Relaxed point defects in Pt3Si (C2/m)

Each is one defect in a periodic cell, named by the atoms that it adds and removes. Nearby atoms may have rearranged, and its site needn't be the most stable one. Unless it was free, the lattice is the bulk crystal's, which may come from another functional.

One interstitial Be atom (BePt48Si16), relaxed in r2SCAN with the lattice free:
65
Lattice="7.3684 0.0012 -7.9647 -7.7091 -7.9128 0.0084 -7.6892 7.8941 0.0237" pbc="T T T"
Pt -0.387 -6.574 -7.879
Pt -4.16 2.492 -7.93
Si -2.232 3.921 -7.664
Si -2.317 -3.965 -7.589
Si -6.083 -0.069 -7.62
Si 1.567 -0.012 -7.645
Pt -0.01 -4 -6.563
Pt -3.836 -0.026 -6.558
Pt 3.843 -0.021 -6.566
Pt 0.014 3.946 -6.61
Pt -2.198 -5.769 -5.98
Pt -2.184 -2.179 -5.97
Pt -6.048 -1.823 -5.96
Pt 1.668 -1.822 -6.021
Pt -6.031 1.736 -5.988
Pt 1.682 1.768 -6.012
Pt -2.174 2.157 -5.98
Pt -2.157 5.716 -6.008
Pt -4.359 -3.98 -5.426
Pt -8.22 -0.053 -5.358
Pt -0.506 -0.001 -5.429
Pt -4.369 3.919 -5.41
Si 1.801 -0.036 -4.403
Si -2.083 -3.989 -4.347
Si -5.973 -0.028 -4.304
Si -2.122 3.962 -4.349
Pt -0.129 2.572 -4.113
Pt -4.012 -6.503 -4.021
Pt -0.156 -2.579 -4.035
Pt -7.903 -2.542 -3.954
Pt -4.058 -1.465 -3.989
Pt -4.045 1.401 -4.038
Pt -7.864 2.458 -3.985
Pt -3.994 6.427 -4.002
Si -5.913 -3.908 -3.696
Si -2.131 -0.059 -3.747
Si -5.931 3.895 -3.669
Si -9.795 -0.033 -3.632
Pt 0.201 -0.116 -2.695
Pt -3.625 -3.936 -2.608
Pt -3.664 3.932 -2.586
Pt -7.529 -0.036 -2.548
Pt -5.705 -5.691 -2.006
Pt -5.884 -2.22 -1.986
Pt -9.741 -1.798 -1.981
Pt -2.001 -1.782 -2.042
Pt -2.179 1.689 -2.021
Pt -9.721 1.76 -1.992
Be -0.088 1.955 -2.018
Pt -5.853 2.132 -2.012
Pt -5.833 5.69 -2.022
Pt -8.044 3.928 -1.455
Pt -4.26 -0.066 -1.419
Pt -11.909 -0.04 -1.418
Pt -8.086 -3.886 -1.332
Si -5.779 3.925 -0.371
Si -5.753 -3.944 -0.28
Si -1.972 -0.095 -0.331
Si -9.642 -0.003 -0.334
Pt -11.58 -2.536 -0.002
Pt -3.826 -2.537 -0.038
Pt -7.728 -1.423 0.008
Pt -7.71 1.434 -0.018
Pt -3.872 2.5 -0.006
Pt -7.67 6.434 -0.049
